Relaxed structures from a DFT study of these cases:
- a 2-atom Sb cluster on bare α-Al2O3(0001)
- a single Sb adatom on bare α-Al2O3(0001)
- a 3-atom Sb cluster on bare α-Al2O3(0001)
- a 4-atom Sb cluster on bare α-Al2O3(0001)
- a 5-atom Sb cluster on bare α-Al2O3(0001)
- a 6-atom Sb cluster on bare α-Al2O3(0001)

They can include metastable forms and reference structures, such as a clean host or a free molecule. Learned potentials proposed many of the starting structures, and made any amorphous part.

A slab (Al56O84Sb, net moment 1 μB), relaxed in r2SCAN+rVV10 with the first 35 atoms held:
141
Lattice="12.5758 0 0 -6.2879 10.891 0 0 0 25.3" pbc="T T F"
Al 0.001 0 2
Al 8.085 1.556 2
Al 3.594 3.112 2
Al -0.897 4.668 2
Al 7.187 6.224 2
Al 2.696 7.78 2
Al -1.796 9.336 2
O 11.002 0.59 2.137
O 1.299 1.069 2.137
O 3.871 1.453 2.137
O 6.511 2.146 2.137
O 9.383 2.625 2.137
O -0.621 3.009 2.137
O 2.019 3.702 2.137
O 4.892 4.181 2.137
O 7.464 4.565 2.137
O -2.472 5.258 2.137
O 0.401 5.737 2.137
O 2.972 6.121 2.137
O 5.612 6.814 2.137
O -4.091 7.293 2.137
O -1.519 7.677 2.137
O 1.121 8.369 2.137
O 3.994 8.848 2.137
O 6.565 9.233 2.137
O -3.37 9.925 2.137
O -0.498 10.404 2.137
O 2.074 10.789 2.137
Al 5.39 1.038 3.002
Al 0.899 2.593 3.002
Al 8.984 4.149 3.002
Al 4.492 5.705 3.002
Al 0.001 7.261 3.002
Al -4.49 8.817 3.002
Al 3.594 10.373 3.002
Al 2.695 0.518 3.283
Al 10.781 2.075 3.281
Al 6.289 3.63 3.281
Al 1.797 5.186 3.282
Al -2.693 6.744 3.282
Al 5.392 8.299 3.28
Al 0.898 9.855 3.281
O 4.282 0.067 4.276
O 6.793 0.562 4.281
O 9.594 0.934 4.282
O -0.215 1.618 4.282
O 2.3 2.116 4.282
O 5.105 2.49 4.281
O 7.871 3.175 4.281
O 10.385 3.672 4.284
O 0.613 4.043 4.284
O 3.379 4.731 4.283
O 5.893 5.231 4.281
O 8.7 5.599 4.278
O -1.112 6.285 4.283
O 1.398 6.782 4.28
O 4.205 7.156 4.283
O 6.972 7.843 4.277
O -3.09 8.336 4.282
O -0.287 8.712 4.282
O 2.478 9.399 4.279
O 4.99 9.897 4.278
O -4.778 10.268 4.28
Al 8.084 1.559 5.176
Al 3.595 3.111 5.176
Al -0.896 4.667 5.178
Al 7.194 6.228 5.156
Al 2.689 7.777 5.168
Al -1.798 9.34 5.173
Al 6.288 10.887 5.173
Al 5.391 1.036 5.582
Al 0.9 2.588 5.584
Al 8.989 4.149 5.583
Al 4.492 5.704 5.585
Al -0.005 7.261 5.584
Al -4.481 8.82 5.609
Al 3.589 10.379 5.575
O 8.373 0.104 6.477
O 11.173 0.468 6.482
O 1.116 0.966 6.472
O 3.884 1.66 6.478
O 6.686 2.034 6.477
O 9.202 2.528 6.477
O -0.609 3.212 6.478
O 2.195 3.589 6.478
O 4.709 4.087 6.475
O 7.471 4.769 6.467
O -2.301 5.146 6.484
O 0.217 5.641 6.479
O 2.98 6.328 6.472
O 5.799 6.715 6.468
O 8.288 7.19 6.479
O -1.511 7.882 6.477
O 1.294 8.256 6.474
O 3.803 8.756 6.462
O 6.564 9.434 6.462
O -3.174 9.822 6.453
O -0.674 10.312 6.477
Al 5.375 8.309 7.404
Al 2.697 0.499 7.472
Al 10.787 2.067 7.477
Al 6.287 3.629 7.469
Al 1.799 5.183 7.477
Al -2.704 6.761 7.489
Al 0.897 9.854 7.476
Al 7.202 6.212 7.715
Al 2.693 7.773 7.748
Al 8.089 1.558 7.757
Al 3.594 3.108 7.757
Al -0.9 4.67 7.759
Al -1.806 9.334 7.751
Al -6.262 10.867 7.758
O 6.97 0.45 8.623
O 9.609 1.138 8.623
O -0.392 1.505 8.621
O 2.475 1.997 8.618
O 5.117 2.701 8.623
O 7.687 3.086 8.617
O -2.013 3.555 8.626
O 0.623 4.246 8.62
O 3.198 4.635 8.627
O 6.07 5.134 8.604
O 8.696 5.81 8.627
O -1.301 6.193 8.627
O 1.579 6.67 8.625
O 4.239 7.355 8.583
O -2.931 8.241 8.609
O -0.277 8.919 8.617
O 2.305 9.297 8.616
O 5.175 9.757 8.615
O -4.747 10.444 8.595
O -2.191 10.857 8.629
O 6.815 7.761 8.651
Al 3.602 10.37 8.743
Al 5.393 1.039 8.753
Al 0.899 2.584 8.757
Al 8.989 4.151 8.763
Al 4.492 5.698 8.834
Al 0 7.261 8.758
Al -4.414 8.871 9.18
Sb 6.473 7.688 10.787

A slab (Al56O84Sb, net moment 1 μB), relaxed in r2SCAN+rVV10 with the first 35 atoms held:
141
Lattice="12.5758 0 0 -6.2879 10.891 0 0 0 25.3" pbc="T T F"
Al 0.001 0 2
Al 8.085 1.556 2
Al 3.594 3.112 2
Al -0.897 4.668 2
Al 7.187 6.224 2
Al 2.696 7.78 2
Al -1.796 9.336 2
O 11.002 0.59 2.137
O 1.299 1.069 2.137
O 3.871 1.453 2.137
O 6.511 2.146 2.137
O 9.383 2.625 2.137
O -0.621 3.009 2.137
O 2.019 3.702 2.137
O 4.892 4.181 2.137
O 7.464 4.565 2.137
O -2.472 5.258 2.137
O 0.401 5.737 2.137
O 2.972 6.121 2.137
O 5.612 6.814 2.137
O -4.091 7.293 2.137
O -1.519 7.677 2.137
O 1.121 8.369 2.137
O 3.994 8.848 2.137
O 6.565 9.233 2.137
O -3.37 9.925 2.137
O -0.498 10.404 2.137
O 2.074 10.789 2.137
Al 5.39 1.038 3.002
Al 0.899 2.593 3.002
Al 8.984 4.149 3.002
Al 4.492 5.705 3.002
Al 0.001 7.261 3.002
Al -4.49 8.817 3.002
Al 3.594 10.373 3.002
Al 2.696 0.518 3.283
Al 10.78 2.075 3.283
Al 6.29 3.631 3.284
Al 1.797 5.187 3.281
Al -2.693 6.743 3.285
Al 5.391 8.298 3.283
Al 0.897 9.854 3.283
O 4.278 0.061 4.282
O 6.793 0.561 4.284
O 9.593 0.935 4.284
O -0.215 1.616 4.282
O 2.301 2.114 4.279
O 5.106 2.487 4.278
O 7.87 3.175 4.285
O 10.386 3.673 4.283
O 0.611 4.042 4.278
O 3.379 4.729 4.281
O 5.895 5.229 4.282
O 8.696 5.601 4.285
O -1.113 6.286 4.282
O 1.4 6.784 4.275
O 4.205 7.157 4.28
O 6.971 7.844 4.281
O -3.093 8.343 4.276
O -0.284 8.715 4.283
O 2.48 9.401 4.278
O 4.995 9.898 4.281
O -4.78 10.27 4.281
Al 8.085 1.558 5.18
Al 3.6 3.108 5.167
Al -0.895 4.669 5.174
Al 7.186 6.228 5.178
Al 2.689 7.78 5.151
Al -1.798 9.332 5.175
Al -6.288 10.889 5.177
Al 5.394 1.032 5.585
Al 0.895 2.586 5.575
Al 8.985 4.154 5.586
Al 4.496 5.704 5.593
Al -0.007 7.268 5.61
Al -4.489 8.818 5.583
Al 3.593 10.378 5.583
O 8.375 0.101 6.487
O 11.175 0.48 6.481
O 1.114 0.977 6.479
O 3.885 1.659 6.477
O 6.684 2.032 6.484
O 9.201 2.535 6.483
O -0.599 3.219 6.485
O 2.194 3.581 6.461
O 4.709 4.078 6.468
O 7.473 4.774 6.486
O -2.293 5.149 6.479
O 0.228 5.636 6.463
O 2.964 6.334 6.461
O 5.791 6.704 6.471
O 8.3 7.204 6.483
O -1.527 7.897 6.457
O 1.308 8.252 6.478
O 3.815 8.755 6.467
O 6.577 9.44 6.478
O -3.202 9.815 6.48
O -0.679 10.309 6.483
Al 1.801 5.167 7.395
Al 2.698 0.517 7.476
Al 10.783 2.085 7.479
Al 6.285 3.638 7.481
Al -2.68 6.753 7.476
Al 5.394 8.295 7.468
Al 0.89 9.836 7.49
Al 3.603 3.115 7.746
Al 2.704 7.799 7.706
Al -0.002 0.002 7.759
Al 8.083 1.556 7.762
Al -0.887 4.702 7.761
Al 7.183 6.225 7.762
Al -1.787 9.325 7.755
O 6.967 0.443 8.63
O 9.606 1.147 8.628
O -0.398 1.529 8.625
O 2.476 2.016 8.615
O 5.112 2.7 8.629
O 7.687 3.086 8.624
O -2.003 3.576 8.623
O 0.645 4.272 8.614
O 3.192 4.663 8.576
O 6.051 5.125 8.636
O 8.709 5.813 8.622
O -1.278 6.224 8.604
O 1.556 6.688 8.646
O 4.199 7.354 8.597
O 6.781 7.75 8.627
O -2.914 8.231 8.632
O -0.277 8.899 8.618
O 2.301 9.291 8.626
O 5.163 9.781 8.618
O -4.769 10.48 8.624
O -2.194 10.857 8.62
Al 0.899 2.602 8.74
Al 5.391 1.037 8.757
Al 8.991 4.154 8.756
Al -4.492 8.819 8.752
Al 3.59 10.377 8.76
Al 4.487 5.713 8.906
Al -0.073 7.296 9.171
Sb 1.838 6.42 10.768

A slab (Al56O84Sb, net moment 1 μB), relaxed in r2SCAN+rVV10 with the first 35 atoms held:
141
Lattice="12.5758 0 0 -6.2879 10.891 0 0 0 25.3" pbc="T T F"
Al 0.001 0 2
Al 8.085 1.556 2
Al 3.594 3.112 2
Al -0.897 4.668 2
Al 7.187 6.224 2
Al 2.696 7.78 2
Al -1.796 9.336 2
O 11.002 0.59 2.137
O 1.299 1.069 2.137
O 3.871 1.453 2.137
O 6.511 2.146 2.137
O 9.383 2.625 2.137
O -0.621 3.009 2.137
O 2.019 3.702 2.137
O 4.892 4.181 2.137
O 7.464 4.565 2.137
O -2.472 5.258 2.137
O 0.401 5.737 2.137
O 2.972 6.121 2.137
O 5.612 6.814 2.137
O -4.091 7.293 2.137
O -1.519 7.677 2.137
O 1.121 8.369 2.137
O 3.994 8.848 2.137
O 6.565 9.233 2.137
O -3.37 9.925 2.137
O -0.498 10.404 2.137
O 2.074 10.789 2.137
Al 5.39 1.038 3.002
Al 0.899 2.593 3.002
Al 8.984 4.149 3.002
Al 4.492 5.705 3.002
Al 0.001 7.261 3.002
Al -4.49 8.817 3.002
Al 3.594 10.373 3.002
Al 2.695 0.519 3.284
Al 10.781 2.075 3.284
Al 6.288 3.631 3.282
Al 1.798 5.187 3.286
Al -2.693 6.742 3.283
Al 5.389 8.298 3.284
Al 0.899 9.853 3.283
O 4.276 0.061 4.282
O 6.793 0.558 4.279
O 9.597 0.931 4.279
O -0.214 1.619 4.285
O 2.302 2.116 4.283
O 5.103 2.486 4.278
O 7.871 3.174 4.282
O 10.386 3.673 4.282
O 0.61 4.046 4.285
O 3.378 4.73 4.282
O 5.891 5.229 4.275
O 8.696 5.601 4.28
O -1.113 6.287 4.281
O 1.398 6.787 4.277
O 4.207 7.159 4.284
O 6.972 7.845 4.279
O -3.09 8.341 4.282
O -0.289 8.714 4.281
O 2.482 9.396 4.283
O 4.997 9.897 4.285
O -4.779 10.27 4.284
Al 0.001 0.002 5.181
Al 8.092 1.551 5.167
Al 3.596 3.114 5.174
Al -0.898 4.672 5.179
Al 7.181 6.225 5.152
Al 2.693 7.775 5.176
Al -1.796 9.333 5.178
Al 5.387 1.03 5.576
Al 0.9 2.598 5.586
Al 8.987 4.149 5.592
Al 4.485 5.712 5.61
Al 0.003 7.262 5.583
Al -4.491 8.822 5.583
Al 3.598 10.367 5.585
O 8.376 0.103 6.478
O 11.175 0.476 6.485
O 1.116 0.98 6.483
O 3.892 1.663 6.485
O 6.686 2.026 6.462
O 9.2 2.523 6.469
O -0.612 3.218 6.486
O 2.199 3.593 6.478
O 4.719 4.079 6.463
O 7.455 4.778 6.463
O -2.294 5.148 6.473
O 0.215 5.648 6.484
O 2.964 6.341 6.457
O 5.799 6.696 6.479
O 8.306 7.199 6.468
O -1.508 7.885 6.479
O 1.29 8.26 6.481
O 3.813 8.753 6.484
O 6.579 9.436 6.488
O -3.197 9.816 6.481
O -0.683 10.312 6.48
Al 6.291 3.612 7.395
Al 2.699 0.53 7.479
Al 10.778 2.081 7.481
Al 1.811 5.197 7.476
Al -2.691 6.739 7.469
Al 5.381 8.28 7.492
Al 0.902 9.852 7.477
Al 8.095 1.558 7.747
Al 7.194 6.243 7.709
Al -0.001 -0.001 7.763
Al 3.604 3.146 7.76
Al -0.901 4.669 7.762
Al 2.705 7.769 7.756
Al -1.798 9.338 7.76
O 6.967 0.46 8.616
O 9.604 1.144 8.629
O -0.396 1.53 8.625
O 2.488 2.02 8.624
O 5.136 2.717 8.615
O 7.685 3.107 8.576
O -2.031 3.569 8.636
O 0.625 4.257 8.623
O 3.213 4.669 8.602
O 6.046 5.13 8.646
O 8.691 5.798 8.599
O -1.303 6.194 8.627
O 1.577 6.675 8.633
O 4.214 7.342 8.619
O 6.792 7.736 8.627
O -2.922 8.225 8.619
O -0.278 8.924 8.625
O 2.297 9.302 8.62
O 5.17 9.778 8.631
O -4.766 10.482 8.629
O -2.195 10.865 8.626
Al 5.39 1.046 8.743
Al 0.907 2.598 8.758
Al 0 7.263 8.753
Al -4.494 8.821 8.759
Al 3.595 10.372 8.759
Al 8.981 4.156 8.898
Al 4.416 5.74 9.174
Sb 6.321 4.847 10.766

A slab (Al56O84Sb, net moment 1 μB), relaxed in PBEsol with the first 35 atoms held:
141
Lattice="12.5758 0 0 -6.2879 10.891 0 0 0 25.3" pbc="T T F"
Al 0.001 0 2
Al 8.085 1.556 2
Al 3.594 3.112 2
Al -0.897 4.668 2
Al 7.187 6.224 2
Al 2.696 7.78 2
Al -1.796 9.336 2
O 11.002 0.59 2.137
O 1.299 1.069 2.137
O 3.871 1.453 2.137
O 6.511 2.146 2.137
O 9.383 2.625 2.137
O -0.621 3.009 2.137
O 2.019 3.702 2.137
O 4.892 4.181 2.137
O 7.464 4.565 2.137
O -2.472 5.258 2.137
O 0.401 5.737 2.137
O 2.972 6.121 2.137
O 5.612 6.814 2.137
O -4.091 7.293 2.137
O -1.519 7.677 2.137
O 1.121 8.369 2.137
O 3.994 8.848 2.137
O 6.565 9.233 2.137
O -3.37 9.925 2.137
O -0.498 10.404 2.137
O 2.074 10.789 2.137
Al 5.39 1.038 3.002
Al 0.899 2.593 3.002
Al 8.984 4.149 3.002
Al 4.492 5.705 3.002
Al 0.001 7.261 3.002
Al -4.49 8.817 3.002
Al 3.594 10.373 3.002
Al 2.696 0.517 3.295
Al 10.779 2.075 3.295
Al 6.29 3.632 3.296
Al 1.797 5.187 3.292
Al -2.693 6.743 3.298
Al 5.391 8.298 3.294
Al 0.897 9.854 3.295
O 4.277 0.061 4.293
O 6.794 0.559 4.295
O 9.595 0.937 4.294
O -0.217 1.618 4.292
O 2.302 2.111 4.288
O 5.109 2.485 4.287
O 7.869 3.177 4.296
O 10.386 3.671 4.295
O 0.613 4.041 4.287
O 3.378 4.73 4.29
O 5.895 5.227 4.292
O 8.696 5.602 4.297
O -1.116 6.288 4.291
O 1.397 6.782 4.282
O 4.207 7.158 4.287
O 6.971 7.846 4.289
O -3.095 8.341 4.286
O -0.283 8.716 4.293
O 2.479 9.404 4.286
O 4.994 9.896 4.291
O -4.777 10.272 4.291
Al 8.085 1.558 5.195
Al 3.604 3.107 5.178
Al -0.894 4.67 5.187
Al 7.184 6.231 5.194
Al 2.689 7.779 5.16
Al -1.799 9.33 5.191
Al -6.288 10.889 5.192
Al 5.395 1.03 5.598
Al 0.896 2.585 5.584
Al 8.983 4.156 5.6
Al 4.497 5.704 5.612
Al -0.008 7.269 5.625
Al -4.488 8.818 5.595
Al 3.593 10.378 5.595
O 8.379 0.1 6.509
O 11.173 0.48 6.5
O 1.114 0.981 6.501
O 3.888 1.654 6.498
O 6.681 2.031 6.507
O 9.199 2.54 6.505
O -0.595 3.217 6.509
O 2.192 3.579 6.48
O 4.708 4.074 6.484
O 7.471 4.773 6.512
O -2.295 5.15 6.503
O 0.225 5.634 6.478
O 2.962 6.336 6.471
O 5.793 6.706 6.487
O 8.3 7.208 6.507
O -1.527 7.896 6.477
O 1.308 8.254 6.493
O 3.818 8.757 6.484
O 6.579 9.44 6.499
O -3.204 9.813 6.503
O -0.677 10.309 6.507
Al 1.802 5.17 7.41
Al 2.7 0.516 7.505
Al 10.782 2.086 7.508
Al 6.279 3.642 7.513
Al -2.681 6.754 7.508
Al 5.394 8.292 7.494
Al 0.892 9.832 7.519
Al 2.706 7.798 7.724
Al 12.573 0.002 7.787
Al 8.081 1.557 7.79
Al 3.605 3.116 7.769
Al -0.885 4.704 7.789
Al 7.175 6.224 7.793
Al -1.783 9.32 7.786
O 2.485 2.011 8.646
O 0.651 4.284 8.648
O 3.185 4.664 8.6
O -1.28 6.223 8.644
O 4.2 7.36 8.625
O 6.975 0.435 8.665
Al 5.391 1.037 8.737
O 9.606 1.158 8.663
O -0.409 1.525 8.66
Al 0.898 2.601 8.706
O 5.111 2.71 8.666
O 7.675 3.085 8.66
O -1.995 3.572 8.657
Al 8.99 4.154 8.737
O 6.044 5.125 8.676
O 8.707 5.823 8.658
O 1.559 6.68 8.655
O 6.77 7.747 8.664
O -2.905 8.224 8.671
Al -4.492 8.818 8.729
O -0.271 8.898 8.657
O 2.294 9.283 8.658
O 5.169 9.774 8.65
Al 3.589 10.378 8.739
O -4.768 10.489 8.658
O -2.201 10.85 8.655
Al 4.476 5.718 8.979
Al -0.062 7.29 9.212
Sb 1.896 6.34 10.754

A slab (Al56O84Sb, net moment 1 μB), relaxed in rev-vdW-DF2 with the first 35 atoms held:
141
Lattice="12.5758 0 0 -6.2879 10.891 0 0 0 25.3" pbc="T T F"
Al 0.001 0 2
Al 8.085 1.556 2
Al 3.594 3.112 2
Al -0.897 4.668 2
Al 7.187 6.224 2
Al 2.696 7.78 2
Al -1.796 9.336 2
O 11.002 0.59 2.137
O 1.299 1.069 2.137
O 3.871 1.453 2.137
O 6.511 2.146 2.137
O 9.383 2.625 2.137
O -0.621 3.009 2.137
O 2.019 3.702 2.137
O 4.892 4.181 2.137
O 7.464 4.565 2.137
O -2.472 5.258 2.137
O 0.401 5.737 2.137
O 2.972 6.121 2.137
O 5.612 6.814 2.137
O -4.091 7.293 2.137
O -1.519 7.677 2.137
O 1.121 8.369 2.137
O 3.994 8.848 2.137
O 6.565 9.233 2.137
O -3.37 9.925 2.137
O -0.498 10.404 2.137
O 2.074 10.789 2.137
Al 5.39 1.038 3.002
Al 0.899 2.593 3.002
Al 8.984 4.149 3.002
Al 4.492 5.705 3.002
Al 0.001 7.261 3.002
Al -4.49 8.817 3.002
Al 3.594 10.373 3.002
Al 2.696 0.517 3.303
Al 10.779 2.075 3.303
Al 6.29 3.631 3.304
Al 1.797 5.187 3.301
Al -2.693 6.743 3.305
Al 5.391 8.298 3.303
Al 0.897 9.854 3.303
O 4.276 0.062 4.302
O 6.794 0.559 4.303
O 9.595 0.936 4.303
O -0.217 1.618 4.301
O 2.302 2.111 4.298
O 5.108 2.488 4.298
O 7.869 3.176 4.304
O 10.386 3.67 4.302
O 0.613 4.043 4.297
O 3.377 4.73 4.3
O 5.895 5.227 4.301
O 8.697 5.603 4.304
O -1.115 6.287 4.301
O 1.4 6.782 4.294
O 4.207 7.158 4.299
O 6.969 7.844 4.3
O -3.093 8.34 4.296
O -0.282 8.716 4.302
O 2.478 9.402 4.297
O 4.995 9.895 4.301
O -4.778 10.271 4.301
Al 8.085 1.558 5.205
Al 3.6 3.107 5.191
Al -0.895 4.669 5.198
Al 7.186 6.228 5.203
Al 2.69 7.781 5.176
Al -1.798 9.332 5.2
Al -6.288 10.889 5.202
Al 5.394 1.033 5.618
Al 0.895 2.586 5.607
Al 8.985 4.154 5.619
Al 4.497 5.704 5.624
Al -0.007 7.268 5.64
Al -4.489 8.818 5.616
Al 3.592 10.378 5.616
O 8.372 0.099 6.525
O 11.175 0.483 6.518
O 1.117 0.976 6.518
O 3.882 1.658 6.515
O 6.684 2.035 6.523
O 9.203 2.534 6.52
O -0.602 3.219 6.523
O 2.195 3.584 6.5
O 4.712 4.077 6.507
O 7.47 4.773 6.524
O -2.293 5.152 6.516
O 0.229 5.635 6.501
O 2.963 6.332 6.499
O 5.79 6.707 6.51
O 8.303 7.202 6.521
O -1.529 7.895 6.495
O 1.307 8.254 6.516
O 3.817 8.754 6.505
O 6.574 9.439 6.517
O -3.201 9.819 6.518
O -0.676 10.308 6.52
Al 1.8 5.168 7.44
Al 2.698 0.517 7.519
Al 10.783 2.086 7.521
Al 6.286 3.637 7.524
Al -2.68 6.753 7.52
Al 5.393 8.295 7.512
Al 0.889 9.836 7.535
Al -0.002 0.002 7.805
Al 8.084 1.555 7.807
Al 3.603 3.115 7.792
Al -0.887 4.702 7.807
Al 7.183 6.225 7.808
Al 2.702 7.797 7.754
Al -1.787 9.325 7.802
O 3.19 4.663 8.637
O 6.972 0.442 8.695
O 9.607 1.152 8.691
O -0.403 1.526 8.689
O 2.481 2.014 8.68
O 5.112 2.706 8.693
O 7.684 3.083 8.688
O -1.999 3.573 8.687
O 0.646 4.277 8.679
O 6.058 5.122 8.698
O 8.709 5.818 8.687
O -1.282 6.223 8.664
O 1.552 6.687 8.704
O 4.199 7.358 8.66
O 6.776 7.747 8.691
O -2.91 8.229 8.696
O -0.277 8.903 8.678
O 2.297 9.288 8.69
O 5.168 9.778 8.682
O -4.77 10.485 8.688
O -2.198 10.855 8.683
Al 5.391 1.037 8.843
Al 0.898 2.601 8.826
Al 8.991 4.154 8.842
Al -4.493 8.819 8.838
Al 3.59 10.377 8.845
Al 4.49 5.713 8.984
Al -0.077 7.298 9.252
Sb 1.846 6.378 10.84

A slab (Al56O84Sb2), relaxed in r2SCAN+rVV10 with the first 35 atoms held:
142
Lattice="12.5758 0 0 -6.2879 10.891 0 0 0 25.3" pbc="T T F"
Al 0.001 0 2
Al 8.085 1.556 2
Al 3.594 3.112 2
Al -0.897 4.668 2
Al 7.187 6.224 2
Al 2.696 7.78 2
Al -1.796 9.336 2
O 11.002 0.59 2.137
O 1.299 1.069 2.137
O 3.871 1.453 2.137
O 6.511 2.146 2.137
O 9.383 2.625 2.137
O -0.621 3.009 2.137
O 2.019 3.702 2.137
O 4.892 4.181 2.137
O 7.464 4.565 2.137
O -2.472 5.258 2.137
O 0.401 5.737 2.137
O 2.972 6.121 2.137
O 5.612 6.814 2.137
O -4.091 7.293 2.137
O -1.519 7.677 2.137
O 1.121 8.369 2.137
O 3.994 8.848 2.137
O 6.565 9.233 2.137
O -3.37 9.925 2.137
O -0.498 10.404 2.137
O 2.074 10.789 2.137
Al 5.39 1.038 3.002
Al 0.899 2.593 3.002
Al 8.984 4.149 3.002
Al 4.492 5.705 3.002
Al 0.001 7.261 3.002
Al -4.49 8.817 3.002
Al 3.594 10.373 3.002
Al 2.695 0.518 3.282
Al 10.78 2.074 3.282
Al 6.289 3.631 3.281
Al 1.797 5.186 3.282
Al -2.694 6.743 3.282
Al 5.391 8.299 3.282
Al 0.899 9.854 3.282
O 4.279 0.066 4.278
O 6.791 0.561 4.282
O 9.594 0.934 4.282
O -0.214 1.619 4.283
O 2.299 2.117 4.283
O 5.104 2.49 4.283
O 7.87 3.174 4.282
O 10.384 3.671 4.283
O 0.612 4.045 4.283
O 3.379 4.73 4.282
O 5.894 5.228 4.282
O 8.697 5.597 4.279
O -1.112 6.286 4.282
O 1.401 6.784 4.282
O 4.204 7.156 4.282
O 6.971 7.842 4.279
O -3.09 8.339 4.279
O -0.287 8.713 4.281
O 2.479 9.399 4.282
O 4.991 9.897 4.279
O -4.777 10.269 4.28
Al 8.085 1.556 5.176
Al 3.594 3.112 5.177
Al -0.897 4.667 5.176
Al 7.19 6.225 5.172
Al 2.696 7.78 5.176
Al -1.799 9.338 5.17
Al 6.288 10.888 5.174
Al 5.391 1.038 5.581
Al 0.899 2.591 5.582
Al 8.983 4.148 5.58
Al 4.493 5.706 5.58
Al 0 7.262 5.579
Al -4.491 8.817 5.596
Al 3.594 10.373 5.581
O 8.372 0.104 6.478
O 11.173 0.478 6.478
O 1.115 0.974 6.478
O 3.882 1.659 6.48
O 6.684 2.034 6.478
O 9.199 2.531 6.478
O -0.61 3.216 6.478
O 2.192 3.588 6.478
O 4.708 4.088 6.478
O 7.477 4.77 6.481
O -2.301 5.144 6.48
O 0.215 5.645 6.479
O 2.984 6.328 6.477
O 5.785 6.701 6.474
O 8.301 7.185 6.46
O -1.508 7.883 6.473
O 1.293 8.257 6.478
O 3.809 8.755 6.477
O 6.566 9.446 6.463
O -3.187 9.82 6.462
O -0.679 10.313 6.476
Al 2.693 0.508 7.476
Al 10.781 2.073 7.477
Al 6.289 3.633 7.477
Al 1.797 5.186 7.476
Al -2.701 6.748 7.464
Al 5.398 8.303 7.471
Al 0.897 9.855 7.476
Al -1.803 9.338 7.746
Al 8.085 1.557 7.758
Al 3.593 3.109 7.758
Al -0.9 4.67 7.759
Al 7.19 6.235 7.75
Al 2.698 7.78 7.757
Al -6.282 10.883 7.755
O 6.964 0.448 8.621
O 9.604 1.141 8.622
O -0.398 1.519 8.62
O 2.473 2 8.621
O 5.114 2.698 8.622
O 7.685 3.082 8.622
O -2.018 3.561 8.622
O 0.621 4.252 8.621
O 3.195 4.635 8.62
O 6.072 5.122 8.62
O 8.705 5.817 8.632
O -1.304 6.197 8.62
O 1.576 6.672 8.62
O 4.219 7.366 8.619
O 6.796 7.76 8.604
O -2.933 8.233 8.593
O -0.285 8.921 8.619
O 2.294 9.304 8.621
O 5.17 9.782 8.624
O -4.766 10.462 8.619
O -2.198 10.855 8.626
Al 5.388 1.037 8.745
Al 0.898 2.592 8.745
Al 8.982 4.153 8.744
Al 4.494 5.706 8.742
Al 0 7.262 8.738
Al 3.594 10.373 8.746
Al -4.495 8.819 8.935
Sb -3.892 7.884 11.608
Sb -2.941 6.688 13.543
